Relaxed crystal structures

Ca3Nb2O8 (I41/a), relaxed in HSE06:
{"group": "I4_1/a", "origin": 2, "cell": {"a": 11.663, "c": 10.048}, "sites": [["Ca", "4a", 0, 0.25, 0.125], ["Ca", "4b", 0, 0.25, 0.625], ["Ca", "16f", 0.1298, 0.0505, 0.3969], ["Nb", "16f", 0.0804, 0.0586, 0.8728], ["O", "16f", 0.0385, 0.4015, 0.0078], ["O", "16f", 0.0386, 0.4364, 0.7447], ["O", "16f", 0.0545, 0.3868, 0.4425], ["O", "16f", 0.1861, 0.4626, 0.2281]]}

Mg3Ta2O8 (I41/a), relaxed in HSE06:
{"group": "I4_1/a", "origin": 2, "cell": {"a": 11.061, "c": 9.658}, "sites": [["Mg", "4a", 0, 0.25, 0.125], ["Mg", "4b", 0, 0.25, 0.625], ["Mg", "16f", 0.128, 0.0646, 0.3816], ["Ta", "16f", 0.0807, 0.0622, 0.867], ["O", "16f", 0.0359, 0.3914, 0.0163], ["O", "16f", 0.0563, 0.4517, 0.7482], ["O", "16f", 0.0389, 0.3743, 0.458], ["O", "16f", 0.1936, 0.4671, 0.2417]]}

Mg3Nb2O8 (I41/a), relaxed in HSE06:
{"group": "I4_1/a", "origin": 2, "cell": {"a": 11.027, "c": 9.667}, "sites": [["Mg", "4a", 0, 0.25, 0.125], ["Mg", "4b", 0, 0.25, 0.625], ["Mg", "16f", 0.1342, 0.0654, 0.3781], ["Nb", "16f", 0.0816, 0.066, 0.8658], ["O", "16f", 0.0343, 0.3902, 0.0138], ["O", "16f", 0.0536, 0.4527, 0.7475], ["O", "16f", 0.0366, 0.3744, 0.458], ["O", "16f", 0.1962, 0.4693, 0.2415]]}

Sr3Ta2O8 (I41/a), relaxed in HSE06:
{"group": "I4_1/a", "origin": 2, "cell": {"a": 12.165, "c": 10.18}, "sites": [["Sr", "4a", 0, 0.25, 0.125], ["Sr", "4b", 0, 0.25, 0.625], ["Sr", "16f", 0.127, 0.0507, 0.402], ["Ta", "16f", 0.0817, 0.0525, 0.8776], ["O", "16f", 0.0382, 0.4077, 0.0075], ["O", "16f", 0.0295, 0.4401, 0.7477], ["O", "16f", 0.0628, 0.386, 0.4361], ["O", "16f", 0.1829, 0.4582, 0.2221]]}

Ba3Ta2O8 (I41/a), relaxed in HSE06:
{"group": "I4_1/a", "origin": 2, "cell": {"a": 12.765, "c": 10.178}, "sites": [["Ba", "4a", 0, 0.25, 0.125], ["Ba", "4b", 0, 0.25, 0.625], ["Ba", "16f", 0.1269, 0.0541, 0.4098], ["Ta", "16f", 0.0823, 0.0475, 0.8798], ["O", "16f", 0.0372, 0.4132, 0.0043], ["O", "16f", 0.0186, 0.4479, 0.7448], ["O", "16f", 0.07, 0.3799, 0.4266], ["O", "16f", 0.1814, 0.4564, 0.2136]]}
